Relaxed point defects in B2Be2O5 (P21)

Each is one defect in a periodic cell, named by the atoms that it adds and removes. Nearby atoms may have rearranged, and its site needn't be the most stable one. Unless it was free, the lattice is the bulk crystal's, which may come from another functional.

One interstitial Cu atom (B24Be24CuO60, charge +3), loosely relaxed in r2SCAN:
109
Lattice="-6.8629 0 6.4973 -6.9072 0 -6.5385 4.59 -8.5319 0.0137" pbc="T T T"
O -5.569 -2.647 -5.359
Be -5.38 -4.214 -5.301
O -3.796 -4.52 -5.199
Be -6.129 -6.413 -3.995
Be -6.122 -2.125 -3.988
Be -1.543 -6.426 -3.904
O -6.289 -4.764 -3.875
B -3.091 -4.264 -3.886
O -6.261 -0.505 -3.879
B -7.672 -0.012 -3.931
O -1.68 -4.775 -3.839
O -7.613 -2.807 -3.677
O -3.01 -7.087 -3.621
O -3.015 -2.812 -3.617
O -3.876 -4.955 -2.883
O -8.472 -0.698 -2.887
O -3.893 -0.68 -2.883
B -8.451 -2.13 -2.72
O -5.225 -6.908 -2.65
O -0.637 -6.909 -2.619
B -3.788 -6.421 -2.596
Be -5.269 -4.252 -2.62
O -5.231 -2.636 -2.646
B -3.8 -2.13 -2.594
Be -9.95 -0.024 -2.581
Be -0.758 -4.271 -2.515
Be -5.348 -0.008 -2.545
O -3.143 -6.666 -1.286
O 1.444 -6.662 -1.28
O -7.728 -6.37 -1.322
Be -6.018 -6.428 -1.274
Cu -7.667 -4.438 -1.325
O -7.716 -2.535 -1.304
O -3.148 -2.395 -1.288
Be -1.548 -6.355 -1.21
O -5.823 -4.783 -1.191
O -1.343 -4.784 -1.166
Be -6.079 -2.061 -1.234
Be -1.557 -2.087 -1.213
Be -10.768 -2.045 -1.243
O -10.535 -0.481 -1.187
O -5.94 -0.517 -1.167
O -1.342 -0.514 -1.15
O -9.782 -7.042 -0.163
O -5.186 -7.04 -0.124
O -0.612 -7.037 -0.116
O -9.821 -2.755 -0.146
O -5.195 -2.768 -0.126
O -0.607 -2.77 -0.132
B -5.3 -8.517 0.014
B -0.701 -8.511 0.028
B -3.862 -6.393 -0.002
B 0.704 -6.383 0.002
B -9.998 -4.208 0.042
B -0.688 -4.246 -0.022
B -3.87 -2.099 -0.008
B 0.704 -2.116 -0.001
B -0.706 -0.014 0.029
B -8.56 -6.399 0.11
O -3.96 -4.899 0.146
O 0.617 -4.901 0.142
B -5.236 -4.221 0.065
B -8.535 -2.108 0.075
O -8.562 -0.664 0.107
O -13.15 -0.632 0.105
O -3.976 -0.63 0.134
O -8.633 -4.885 0.249
Be -7.621 -8.514 1.231
Be -3.024 -8.493 1.237
Be 1.564 -8.479 1.23
O -7.844 -6.918 1.177
O -3.241 -6.92 1.172
O 1.35 -6.908 1.177
Be -3.014 -4.195 1.21
O -7.865 -2.655 1.19
O -3.243 -2.637 1.168
O -6.045 -4.53 1.276
O -1.437 -4.531 1.263
O -10.616 -0.269 1.273
O -6.031 -0.275 1.291
O -1.436 -0.267 1.31
Be -7.628 -4.202 1.372
Be -3.873 -6.419 2.52
B -0.78 -4.244 2.506
Be -3.861 -2.132 2.521
O -3.98 -4.776 2.631
B -5.389 -4.273 2.605
Be -8.423 -2.13 2.581
O -8.543 -0.502 2.628
O -3.955 -0.501 2.644
B -9.962 -0.009 2.592
B -5.378 -0.04 2.589
O -5.301 -7.079 2.878
O -0.701 -7.082 2.903
O -5.301 -2.813 2.876
O -1.645 -4.92 3.542
O -6.173 -4.945 3.623
O -6.168 -0.678 3.631
B -1.57 -6.422 3.793
O -2.92 -6.905 3.866
B -6.088 -6.411 3.912
Be -3.183 -4.243 3.934
O -7.506 -2.635 3.872
O -2.927 -2.633 3.865
B -6.089 -2.144 3.913
Be -7.64 -0.034 3.957
O -5.419 -2.397 5.216
Be -3.848 -6.359 5.294
O -3.597 -4.775 5.363

One interstitial Cu atom (B24Be24CuO60, charge -1), loosely relaxed in r2SCAN:
109
Lattice="-6.8629 0 6.4973 -6.9072 0 -6.5385 4.59 -8.5319 0.0137" pbc="T T T"
Be -5.341 -4.176 -5.297
O -3.764 -4.527 -5.239
O -5.586 -2.644 -5.237
Be -6.118 -6.379 -3.975
Be -1.563 -6.419 -3.96
O -6.268 -4.766 -3.862
O -1.687 -4.795 -3.862
B -3.102 -4.252 -3.921
Be -6.159 -2.137 -3.935
O -6.28 -0.498 -3.853
B -7.698 -0.011 -3.923
O -3.022 -7.075 -3.634
O -7.604 -2.81 -3.649
O -3.048 -2.819 -3.634
O -3.899 -4.944 -2.89
O -8.485 -0.674 -2.893
O -3.9 -0.683 -2.886
O -5.22 -6.903 -2.647
O -0.646 -6.917 -2.645
B -3.809 -6.403 -2.608
Be -5.356 -4.277 -2.555
O -5.24 -2.636 -2.619
B -8.411 -2.151 -2.641
B -3.791 -2.152 -2.611
Be -9.945 -0.018 -2.566
Be -5.355 -0.01 -2.562
Be -0.748 -4.255 -2.522
O -7.736 -6.682 -1.297
O -3.142 -6.66 -1.298
O 1.454 -6.671 -1.286
O -7.746 -2.398 -1.332
O -3.128 -2.397 -1.292
Be -6.151 -2.068 -1.297
Be -6.149 -6.377 -1.24
Be -1.55 -6.321 -1.24
O -5.927 -4.8 -1.17
O -1.335 -4.768 -1.152
Be -10.869 -2.074 -1.232
Be -1.48 -2.105 -1.227
O -10.527 -0.502 -1.198
O -5.919 -0.493 -1.165
O -1.324 -0.525 -1.157
O -9.862 -2.803 -0.277
O -9.803 -7.061 -0.158
O -0.577 -6.981 -0.189
O -5.187 -2.775 -0.184
O -5.205 -7.043 -0.149
O -0.631 -2.771 -0.062
B -8.589 -2.176 -0.102
B -0.661 -8.434 -0.013
B -8.5 -6.414 -0.028
B -3.89 -6.396 -0.016
B 0.727 -6.342 -0.007
B -9.923 -4.271 -0.048
B -5.288 -4.3 0.005
B -0.696 -4.224 0.029
B 0.763 -2.151 0.036
B -3.832 -2.098 -0.034
B -9.898 -0.001 -0.014
B -0.689 -0.011 0.024
O -8.605 -4.959 0.093
O -3.971 -4.909 0.134
O -8.59 -0.68 0.125
O -13.158 -0.628 0.146
O -3.96 -0.615 0.124
O 0.623 -4.885 0.165
O -8.121 -2.841 1.048
Be -7.632 -8.497 1.22
Be -3.055 -8.498 1.241
O -7.851 -6.92 1.159
O -3.28 -6.923 1.16
O 1.336 -6.901 1.179
Be -7.692 -4.332 1.21
Be -3.029 -4.225 1.237
O -3.269 -2.648 1.165
Cu -6.289 -2.046 1.225
Be 1.562 -8.47 1.251
O -6.03 -4.531 1.29
O -1.446 -4.55 1.32
O -10.631 -0.266 1.273
O -1.451 -0.269 1.314
O -5.978 -0.017 1.265
Be -8.224 -2.108 2.47
B -0.753 -8.449 2.637
Be -3.823 -6.439 2.553
O -3.929 -4.82 2.636
B -0.78 -4.274 2.621
Be -3.821 -2.15 2.58
O -8.556 -0.479 2.632
O -3.939 -0.48 2.634
B -9.965 -0.02 2.585
B -5.329 -4.306 2.656
O -5.296 -7.085 2.879
O -0.657 -7.014 2.928
O -5.169 -2.929 3.074
B -6.392 -2.039 3.15
O -6.178 -4.986 3.618
O -6.121 -0.616 3.628
O -1.569 -4.929 3.666
O -2.879 -2.645 3.828
O -2.895 -6.908 3.872
B -6.086 -6.422 3.906
B -1.483 -6.385 3.944
O -7.565 -2.659 3.908
Be -3.049 -4.268 3.972
Be -7.596 -0.015 3.971
Be -3.82 -6.385 5.273
O -3.623 -4.832 5.322
O -5.357 -2.497 5.459

One interstitial Cu atom (B24Be24CuO60, charge -3), loosely relaxed in r2SCAN:
109
Lattice="-6.8629 0 6.4973 -6.9072 0 -6.5385 4.59 -8.5319 0.0137" pbc="T T T"
Be -5.352 -4.19 -5.272
O -5.603 -2.633 -5.326
O -3.806 -4.61 -5.178
Be -1.561 -6.44 -3.971
O -1.696 -4.827 -3.852
O -6.25 -4.707 -3.893
B -3.122 -4.308 -3.921
Be -6.149 -2.154 -3.939
O -6.266 -0.509 -3.886
B -7.696 -0.023 -3.928
O -7.625 -2.78 -3.673
O -3.011 -7.085 -3.636
O -3.016 -2.853 -3.615
O -3.884 -4.956 -2.851
O -8.47 -0.661 -2.894
O -3.878 -0.695 -2.92
O -0.631 -6.948 -2.687
O -5.178 -2.659 -2.738
O -5.193 -6.904 -2.643
B -3.809 -6.422 -2.598
Be -0.777 -4.312 -2.564
Be -5.357 -4.25 -2.568
B -3.816 -2.168 -2.642
B -8.451 -2.143 -2.621
Be -9.971 -0.019 -2.599
Be -5.336 -0.037 -2.598
O -7.777 -2.406 -1.357
O -7.739 -6.652 -1.258
O -3.125 -6.676 -1.296
O 1.488 -6.684 -1.321
Be -6.151 -6.388 -1.269
Be -1.546 -6.332 -1.265
O -3.074 -2.369 -1.343
Be -1.509 -2.085 -1.257
O -5.927 -4.818 -1.201
O -1.339 -4.766 -1.17
Be -10.723 -2.116 -1.249
O -10.509 -0.521 -1.201
O -1.266 -0.525 -1.196
O -5.873 -0.424 -1.21
Be -6.314 -1.917 -0.948
O -0.528 -6.932 -0.267
O -5.059 -2.852 -0.34
O -9.8 -7.057 -0.161
O -5.207 -7.043 -0.156
O -10.089 -2.88 -0.16
B -5.259 -4.284 -0.062
O -0.639 -2.755 -0.105
B -3.808 -2.117 -0.087
B 3.901 -8.515 0.025
B -0.629 -8.384 -0.03
B -8.493 -6.378 -0.028
B -3.894 -6.404 -0.015
B 0.762 -6.328 -0.037
B -9.988 -4.224 -0.048
B -0.7 -4.237 0.021
B 0.696 -2.104 0.041
B -9.862 -0.02 -0.032
O -8.625 -4.938 0.116
O -3.967 -4.928 0.116
O 0.642 -4.853 0.119
B -7.839 -1.885 0.074
O -13.15 -0.621 0.136
O -8.528 -0.558 0.111
O -3.922 -0.603 0.077
O 1.348 -6.877 1.15
O -3.246 -2.672 1.114
Be -7.604 -8.489 1.215
Be -2.92 -8.464 1.158
O -7.847 -6.923 1.159
O -3.273 -6.898 1.156
Be -7.72 -4.272 1.195
Be -3.033 -4.24 1.231
O -8.175 -2.809 1.196
Cu -6.143 -2.007 1.153
Be 1.548 -8.459 1.266
O -1.303 -8.305 1.283
O -6.032 -4.472 1.264
O -1.435 -4.539 1.299
O -10.603 -0.282 1.26
O -1.44 -0.266 1.289
Be -4.089 -2.088 2.339
B -5.351 -0.68 2.29
Be -8.459 -2.167 2.543
Be -3.773 -6.449 2.554
Be 0.741 -6.385 2.558
O -3.936 -4.838 2.612
B -5.349 -4.361 2.64
B -0.783 -4.242 2.631
O -8.517 -0.536 2.636
O -3.839 -0.457 2.609
B -9.922 -0.042 2.563
O -5.262 -7.116 2.859
O -0.606 -6.83 2.988
O -5.213 -3.047 3.168
O -6.204 -5.052 3.582
O -6.092 -0.774 3.606
O -1.586 -4.846 3.684
O -2.874 -6.924 3.853
B -6.071 -6.474 3.882
B -1.415 -6.335 3.919
O -7.506 -2.691 3.876
O -2.921 -2.627 3.869
Be -7.498 -0.024 3.913
Be -3.049 -4.229 3.987
B -6.078 -2.217 3.993
Be -3.776 -6.405 5.22
O -3.634 -4.869 5.298
O -5.468 -2.382 5.296

One interstitial Cu atom (B24Be24CuO60, charge -2, atomic moments summing to 0.7 μB), loosely relaxed in r2SCAN:
109
Lattice="-6.8629 0 6.4973 -6.9072 0 -6.5385 4.59 -8.5319 0.0137" pbc="T T T"
Be -5.341 -4.167 -5.283
O -3.768 -4.531 -5.235
O -5.592 -2.638 -5.237
Be -6.097 -6.369 -3.969
Be -1.56 -6.423 -3.954
O -6.258 -4.762 -3.861
O -1.684 -4.811 -3.854
B -3.096 -4.252 -3.915
Be -6.128 -2.151 -3.893
O -6.277 -0.501 -3.853
B -7.692 -0.018 -3.919
O -3.018 -7.079 -3.633
O -7.599 -2.814 -3.643
O -3.032 -2.829 -3.619
O -3.892 -4.952 -2.887
O -8.481 -0.679 -2.892
O -3.899 -0.68 -2.886
O -0.632 -6.909 -2.657
O -5.19 -2.655 -2.659
O -5.206 -6.905 -2.646
B -3.801 -6.406 -2.602
B -8.422 -2.162 -2.64
B -3.805 -2.166 -2.61
Be -9.94 -0.02 -2.564
Be -5.343 -0.017 -2.563
Be -0.739 -4.251 -2.531
Be -5.345 -4.24 -2.538
O -7.735 -6.677 -1.284
O -3.135 -6.669 -1.297
O 1.47 -6.664 -1.297
O -7.819 -2.42 -1.334
O -3.094 -2.391 -1.298
Be -10.895 -2.073 -1.256
Be -6.143 -6.367 -1.238
Be -1.538 -6.324 -1.246
O -5.914 -4.805 -1.171
O -1.322 -4.766 -1.156
Be -1.472 -2.105 -1.246
O -10.576 -0.495 -1.214
O -1.307 -0.525 -1.167
O -5.904 -0.413 -1.17
Be -6.36 -1.9 -0.914
O -9.914 -2.814 -0.299
O -9.806 -7.062 -0.163
O -5.216 -7.049 -0.152
O -0.546 -6.947 -0.202
O -5.107 -2.818 -0.197
B -9.94 -4.271 -0.053
O -0.636 -2.767 -0.065
B -8.631 -2.184 -0.086
B -0.633 -8.409 0.001
B -8.504 -6.413 -0.026
B -3.886 -6.424 -0.009
B 0.746 -6.327 -0.011
B -5.262 -4.284 -0.008
B -0.688 -4.22 0.026
B 0.759 -2.155 0.036
B -3.813 -2.119 -0.045
B -9.945 -0.004 -0.017
B -0.684 -0.011 0.017
O -8.616 -4.965 0.087
O -3.96 -4.938 0.144
O -8.677 -0.694 0.112
O -13.158 -0.63 0.143
O -3.939 -0.62 0.117
O 0.639 -4.871 0.161
O -3.275 -6.979 1.146
O -8.262 -2.892 1.093
Be -7.654 -8.501 1.237
Be 1.569 -8.473 1.246
O -7.861 -6.921 1.163
O 1.35 -6.895 1.179
Be -7.707 -4.326 1.209
Be -3.018 -4.232 1.233
O -3.23 -2.651 1.164
Cu -6.428 -1.993 1.19
Be -7.606 -0.088 1.173
O -1.299 -8.456 1.309
O -1.433 -4.559 1.319
O -6.036 -4.509 1.283
O -10.666 -0.262 1.28
O -1.443 -0.269 1.311
Be -3.807 -6.464 2.528
Be -8.263 -2.117 2.472
B -0.722 -8.434 2.635
O -3.924 -4.83 2.625
B -5.328 -4.302 2.63
B -0.77 -4.271 2.624
Be -3.808 -2.149 2.559
O -8.573 -0.49 2.643
O -3.911 -0.479 2.636
B -9.968 -0.026 2.585
O -5.288 -7.085 2.872
O -0.616 -7.002 2.97
O -5.161 -2.92 3.033
B -6.386 -2.04 3.109
O -6.167 -4.978 3.609
O -6.11 -0.622 3.605
O -1.566 -4.928 3.667
O -2.892 -2.652 3.805
O -2.881 -6.913 3.862
B -6.075 -6.416 3.893
O -7.548 -2.659 3.894
Be -7.586 -0.025 3.948
B -1.468 -6.382 3.952
Be -3.052 -4.273 3.962
Be -3.809 -6.394 5.254
O -3.626 -4.843 5.31
O -5.38 -2.502 5.445

One interstitial Cu atom (B24Be24CuO60, atomic moments summing to 0.7 μB), loosely relaxed in r2SCAN:
109
Lattice="-6.8629 0 6.4973 -6.9072 0 -6.5385 4.59 -8.5319 0.0137" pbc="T T T"
O -5.573 -2.642 -5.37
Be -5.351 -4.202 -5.299
O -3.77 -4.543 -5.234
Be -6.098 -6.384 -3.983
Be -1.557 -6.443 -3.966
Be -6.118 -2.159 -3.96
O -6.259 -4.765 -3.898
O -1.68 -4.816 -3.866
B -3.101 -4.295 -3.923
O -6.265 -0.513 -3.889
B -7.682 -0.027 -3.937
O -7.6 -2.818 -3.652
O -3.011 -7.096 -3.642
O -3.011 -2.842 -3.623
O -3.886 -4.964 -2.894
O -8.47 -0.692 -2.903
O -3.893 -0.688 -2.899
O -5.206 -6.915 -2.658
O -0.626 -6.915 -2.661
O -5.186 -2.67 -2.729
B -3.798 -6.422 -2.612
Be -5.346 -4.255 -2.566
Be -0.759 -4.287 -2.559
B -8.401 -2.158 -2.632
B -3.827 -2.167 -2.63
Be -9.917 -0.013 -2.57
Be -5.347 -0.032 -2.571
O -7.742 -6.675 -1.299
O -3.132 -6.684 -1.308
O 1.466 -6.665 -1.308
Be -6.144 -6.377 -1.254
Be -1.542 -6.344 -1.252
O -7.812 -2.424 -1.306
O -3.102 -2.394 -1.326
Be -10.77 -2.082 -1.294
O -5.918 -4.816 -1.2
O -1.327 -4.774 -1.179
Be -1.532 -2.088 -1.248
O -10.551 -0.515 -1.216
O -1.318 -0.524 -1.187
O -5.91 -0.443 -1.166
Be -6.348 -1.925 -0.894
O -5.106 -2.835 -0.254
O -9.805 -7.056 -0.177
O -5.211 -7.056 -0.162
O -0.561 -6.972 -0.184
O -9.891 -2.796 -0.217
B -5.253 -4.301 -0.054
O -0.615 -2.767 -0.138
B -3.819 -2.121 -0.071
B -5.337 -8.529 -0.005
B 3.891 -8.528 0.013
B -0.633 -8.427 -0.009
B -8.497 -6.407 -0.038
B -3.88 -6.429 -0.028
B 0.741 -6.345 -0.025
B -9.925 -4.276 -0.036
B -0.69 -4.246 0.002
B -8.589 -2.159 -0.045
B 0.696 -2.113 0.006
O -8.606 -4.942 0.09
O -3.958 -4.946 0.122
O 0.64 -4.876 0.123
O -8.644 -0.683 0.119
O -13.153 -0.637 0.097
O -3.938 -0.627 0.107
O -3.261 -6.967 1.142
O -7.857 -6.923 1.144
O -3.233 -2.654 1.139
Be -7.639 -8.496 1.218
Be 1.581 -8.467 1.222
O 1.353 -6.898 1.163
Be -7.692 -4.333 1.21
Be -3.017 -4.235 1.2
O -8.11 -2.818 1.166
Be -7.606 -0.036 1.163
O -6.032 -4.532 1.258
O -1.429 -4.542 1.287
Cu -6.25 -2.038 1.279
O -10.651 -0.269 1.268
O -1.436 -0.277 1.288
O -5.909 -0.011 1.311
Be -3.808 -6.448 2.518
Be -8.467 -2.155 2.547
Be -3.771 -2.134 2.524
B -0.706 -8.46 2.645
O -3.944 -4.796 2.616
B -5.354 -4.33 2.577
B -0.769 -4.275 2.601
O -8.554 -0.524 2.624
O -3.909 -0.492 2.639
B -9.968 -0.024 2.572
O -5.28 -7.089 2.861
O -5.266 -2.825 2.879
O -0.628 -7.03 2.953
O -6.157 -4.958 3.6
O -1.569 -4.937 3.635
O -6.135 -0.664 3.606
O -2.89 -6.913 3.849
O -7.486 -2.64 3.843
O -2.919 -2.649 3.836
B -6.072 -6.427 3.888
B -1.473 -6.391 3.936
B -6.078 -2.132 3.923
Be -7.616 -0.015 3.929
Be -3.036 -4.29 3.954
O -5.435 -2.401 5.203
Be -3.816 -6.378 5.252
O -3.628 -4.811 5.316

One interstitial Cu atom (B24Be24CuO60, charge +2, atomic moments summing to 1 μB), loosely relaxed in r2SCAN:
109
Lattice="-6.8629 0 6.4973 -6.9072 0 -6.5385 4.59 -8.5319 0.0137" pbc="T T T"
O -5.588 -2.649 -5.36
Be -5.377 -4.219 -5.314
O -3.785 -4.533 -5.238
Be -1.581 -6.426 -3.971
Be -6.167 -2.138 -4.007
O -6.29 -4.776 -3.897
O -1.702 -4.773 -3.878
B -3.137 -4.287 -3.93
O -6.286 -0.5 -3.896
B -7.705 -0.009 -3.94
O -3.036 -7.079 -3.641
O -7.616 -2.813 -3.65
O -3.055 -2.818 -3.642
O -3.915 -4.947 -2.898
O -8.491 -0.682 -2.903
O -3.913 -0.676 -2.903
O -5.249 -6.905 -2.659
O -5.25 -2.639 -2.682
Be -0.784 -8.531 -2.584
O -0.658 -6.9 -2.644
B -3.829 -6.413 -2.616
Be -5.379 -4.291 -2.6
B -8.404 -2.143 -2.629
B -3.835 -2.135 -2.631
Be -9.934 -0.002 -2.559
Be -0.793 -4.282 -2.538
Be -6.157 -2.074 -1.375
O -7.757 -6.669 -1.322
O -3.172 -6.667 -1.302
O 1.416 -6.669 -1.288
Be -6.168 -6.372 -1.258
O -7.75 -2.394 -1.302
O -3.133 -2.388 -1.324
Be -1.584 -6.346 -1.232
O -5.944 -4.787 -1.196
O -1.363 -4.778 -1.167
Be -10.771 -2.07 -1.245
Be -1.55 -2.078 -1.225
O -10.542 -0.507 -1.198
O -5.931 -0.517 -1.206
O -1.352 -0.514 -1.167
O -5.168 -2.757 -0.259
O -9.814 -7.036 -0.163
O -9.837 -2.766 -0.179
B -0.678 -8.488 -0.068
O -5.226 -7.028 -0.147
O -0.641 -7.042 -0.131
B -5.262 -4.275 -0.086
O -0.638 -2.764 -0.13
B -8.559 -2.099 -0.076
B -3.817 -2.084 -0.071
B -5.331 -8.505 -0.003
B 3.871 -8.512 0.028
B -8.503 -6.39 -0.044
B -3.904 -6.396 -0.031
B 0.688 -6.369 -0.006
B -9.927 -4.258 -0.026
B -0.724 -4.246 0.01
B 0.673 -2.109 0.026
O -8.601 -4.902 0.094
O -4.001 -4.906 0.131
O 0.589 -4.899 0.134
O -13.177 -0.631 0.108
O -8.593 -0.635 0.108
O -3.98 -0.624 0.117
O -7.851 -6.893 1.14
O -3.289 -2.642 1.148
Be -7.643 -8.474 1.2
Be -3.107 -8.453 1.224
Be 1.561 -8.454 1.223
O -3.266 -6.91 1.156
O 1.319 -6.904 1.167
Be -7.745 -4.298 1.237
Be -3.037 -4.221 1.214
O -7.967 -2.66 1.163
O -1.465 -4.529 1.293
O -6.058 -4.324 1.285
Cu -6.137 -2.224 1.305
O -10.643 -0.262 1.262
O -6.063 -0.327 1.278
O -1.463 -0.267 1.294
Be -3.837 -6.42 2.548
Be 0.757 -6.404 2.546
O -3.965 -4.773 2.641
B -0.798 -4.278 2.599
Be -8.517 -2.129 2.58
Be -3.726 -2.12 2.575
O -8.56 -0.503 2.619
O -3.961 -0.503 2.644
B -9.991 -0.001 2.567
B -0.757 -8.513 2.68
B -5.338 -4.3 2.669
O -5.308 -7.075 2.867
O -0.72 -7.081 2.877
O -5.247 -2.797 2.954
O -6.181 -4.948 3.611
O -1.587 -4.948 3.63
O -6.174 -0.675 3.635
O -7.504 -2.632 3.845
O -2.931 -6.902 3.863
B -6.101 -6.426 3.908
B -1.515 -6.405 3.92
O -2.906 -2.643 3.875
Be -3.067 -8.525 3.976
Be -3.026 -4.285 3.983
B -6.097 -2.122 3.991
O -5.443 -2.396 5.243
Be -3.855 -6.356 5.29
O -3.646 -4.782 5.336

One interstitial Cu atom (B48Be48CuO120, charge +1), relaxed in r2SCAN:
217
Lattice="6.8629 -8.5319 -6.4973 6.8629 8.5319 -6.4973 6.9072 -8.5319 6.5385" pbc="T T T"
Be 14.486 -2.15 -10.451
B 12.945 -0.015 -10.396
O 13.029 -2.818 -10.108
O 12.152 -0.686 -9.366
O 10.811 -2.644 -9.139
O 15.404 -2.645 -9.125
B 12.224 -2.149 -9.096
O 10.817 1.619 -9.13
Be 10.688 -4.284 -9.037
Be 15.28 -4.295 -9.036
Be 10.689 -0.018 -9.035
O 8.301 -6.665 -7.778
O 12.899 -6.677 -7.777
O 17.49 -6.675 -7.763
O 8.299 -2.401 -7.793
O 12.89 -2.404 -7.773
Be 14.492 -2.085 -7.765
O 8.308 1.858 -7.787
O 8.309 6.13 -7.77
Be 9.893 -6.362 -7.714
Be 14.491 -6.382 -7.711
O 10.106 -4.794 -7.662
Be 9.876 -2.085 -7.733
O 10.116 -0.519 -7.654
Be 9.896 2.176 -7.714
O 10.116 3.747 -7.654
O 14.712 -4.807 -7.649
O 10.806 -2.779 -6.651
O 15.466 -2.802 -6.672
O 10.834 -7.049 -6.627
O 15.431 -7.045 -6.609
O 10.836 1.492 -6.627
B 10.752 -8.527 -6.474
B 15.342 -8.525 -6.46
B 7.561 -6.385 -6.499
B 12.148 -6.405 -6.503
B 16.754 -6.411 -6.482
B 10.733 -4.267 -6.486
B 15.364 -4.31 -6.489
B 7.563 -2.121 -6.506
B 12.099 -2.13 -6.525
B 10.741 0.015 -6.475
B 7.565 2.143 -6.504
B 7.559 6.413 -6.489
B 19.932 -8.517 -6.442
O 7.476 -4.906 -6.355
O 12.052 -4.926 -6.359
O 7.481 -0.641 -6.358
O 7.481 3.625 -6.359
O 16.667 -4.925 -6.331
O 12.063 -0.655 -6.338
Be 8.42 -8.485 -5.27
Be 13.01 -8.492 -5.256
O 8.198 -6.917 -5.325
O 12.788 -6.917 -5.316
O 17.384 -6.928 -5.3
Be 8.413 -4.221 -5.267
O 8.199 -2.652 -5.329
O 12.665 -2.726 -5.308
Be 8.416 0.043 -5.267
O 8.2 1.612 -5.328
Be 8.42 4.305 -5.268
O 8.198 5.877 -5.323
O 10.009 -8.805 -5.195
O 14.599 -8.801 -5.181
O 19.191 -8.804 -5.164
Be 17.601 -8.499 -5.238
O 10.006 -4.534 -5.196
O 14.602 -4.524 -5.181
Be 12.957 -4.316 -5.234
Cu 14.443 -2.042 -5.155
O 10.008 -0.269 -5.192
Be 12.974 0.085 -5.249
O 10.009 3.995 -5.194
Be 12.219 -10.682 -3.939
Be 16.804 -10.681 -3.924
B 15.263 -8.552 -3.874
B 10.673 -8.549 -3.891
Be 7.626 -6.415 -3.949
Be 12.213 -6.437 -3.928
Be 16.817 -6.437 -3.917
B 6.086 -4.281 -3.897
B 10.662 -4.288 -3.885
B 15.284 -4.332 -3.851
Be 12.164 -2.15 -3.896
Be 7.629 -2.15 -3.949
O 7.505 -0.512 -3.852
B 6.089 -0.015 -3.898
B 10.665 -0.011 -3.884
Be 7.629 2.113 -3.95
O 7.502 3.752 -3.851
B 6.083 4.247 -3.899
O 7.501 -9.046 -3.849
O 12.091 -9.044 -3.838
O 16.683 -9.044 -3.821
O 7.502 -4.777 -3.849
O 12.09 -4.791 -3.833
O 16.689 -4.791 -3.822
O 12.093 -0.513 -3.835
O 10.754 -11.347 -3.606
O 15.344 -11.345 -3.59
O 6.167 -7.084 -3.611
O 10.753 -7.085 -3.601
O 15.347 -7.087 -3.586
O 6.169 -2.817 -3.612
O 10.742 -2.825 -3.585
O 6.169 1.449 -3.615
O 10.756 1.449 -3.598
O 15.376 -2.834 -3.54
O 9.878 -9.216 -2.862
O 5.291 -4.952 -2.87
O 9.875 -4.951 -2.861
O 5.297 -0.686 -2.869
O 9.878 -0.684 -2.856
O 5.291 3.582 -2.867
O 9.88 3.582 -2.857
O 14.467 -9.215 -2.847
O 14.471 -4.963 -2.844
O 13.13 -11.174 -2.61
B 9.966 -10.676 -2.589
B 14.549 -10.678 -2.563
O 8.543 -6.909 -2.626
O 13.134 -6.916 -2.607
B 5.373 -6.417 -2.585
B 9.962 -6.413 -2.576
B 14.554 -6.434 -2.552
O 3.963 -2.647 -2.633
O 8.537 -2.642 -2.615
O 13.14 -2.643 -2.602
B 5.385 -2.15 -2.579
B 9.95 -2.148 -2.56
O 3.96 1.623 -2.635
O 8.544 1.618 -2.622
B 5.377 2.118 -2.587
B 9.962 2.116 -2.572
Be 13.003 -12.812 -2.509
Be 13.006 -8.553 -2.512
Be 8.418 -8.541 -2.544
Be 3.842 -4.289 -2.527
Be 8.413 -4.279 -2.524
Be 13.008 -4.29 -2.502
B 14.555 -2.142 -2.506
Be 3.852 -0.011 -2.524
Be 8.415 -0.021 -2.524
Be 13.005 -0.006 -2.5
O 10.645 -10.928 -1.276
O 6.035 -6.667 -1.275
O 10.633 -6.66 -1.269
O 6.037 -2.404 -1.273
O 10.62 -2.4 -1.259
Be 12.216 -14.885 -1.184
Be 12.24 -10.621 -1.204
Be 12.222 -6.358 -1.191
Be 7.622 -6.338 -1.216
Be 3.043 -2.089 -1.205
Be 7.625 -2.088 -1.198
Be 12.205 -2.085 -1.166
O 3.258 -0.523 -1.159
O 12.432 -13.316 -1.128
O 12.439 -9.051 -1.13
O 7.859 -9.043 -1.148
O 7.845 -4.776 -1.143
O 12.44 -4.786 -1.128
O 7.845 -0.519 -1.143
O 12.438 -0.519 -1.126
O 13.152 -15.571 -0.094
O 13.154 -11.305 -0.098
O 8.584 -7.017 -0.14
O 13.157 -7.041 -0.099
O 3.976 -2.773 -0.124
O 8.563 -2.769 -0.107
O 13.154 -2.774 -0.094
B 13.071 -12.784 0.048
B 9.936 -10.644 -0.012
B 8.52 -8.467 -0.011
B 13.075 -8.52 0.047
B 5.285 -6.376 0
B 9.899 -6.361 0.008
B 3.888 -4.252 0.024
B 8.48 -4.246 0.036
B 5.294 -2.122 0.007
B 9.879 -2.118 0.023
O 5.205 -4.901 0.148
B 13.072 -4.257 0.053
O 0.616 -0.641 0.143
O 9.808 -9.164 0.162
O 9.804 -4.892 0.16
O 5.206 -0.643 0.154
O 9.796 -0.641 0.168
O 10.514 -11.185 1.19
O 5.913 -6.902 1.185
O 10.516 -6.906 1.193
Be 6.149 -4.221 1.24
O 5.93 -2.652 1.183
O 10.519 -2.646 1.197
O 12.327 -13.064 1.333
Be 10.746 -12.765 1.254
O 12.329 -8.8 1.331
O 7.756 -8.679 1.327
Be 10.754 -8.466 1.253
O 7.74 -4.538 1.317
O 12.328 -4.537 1.332
Be 10.74 -4.212 1.256
Be 10.004 -10.671 2.596
Be 5.35 -6.404 2.57
Be 9.967 -6.394 2.581
B 3.81 -4.281 2.608
B 8.4 -4.275 2.624
O 9.832 -9.03 2.683
B 8.442 -8.489 2.685
O 5.229 -4.774 2.662
O 9.823 -4.768 2.672
O 8.507 -7.057 2.942
O 7.623 -9.202 3.668
O 7.606 -4.939 3.659
O 6.275 -6.905 3.889
B 7.69 -6.392 3.958
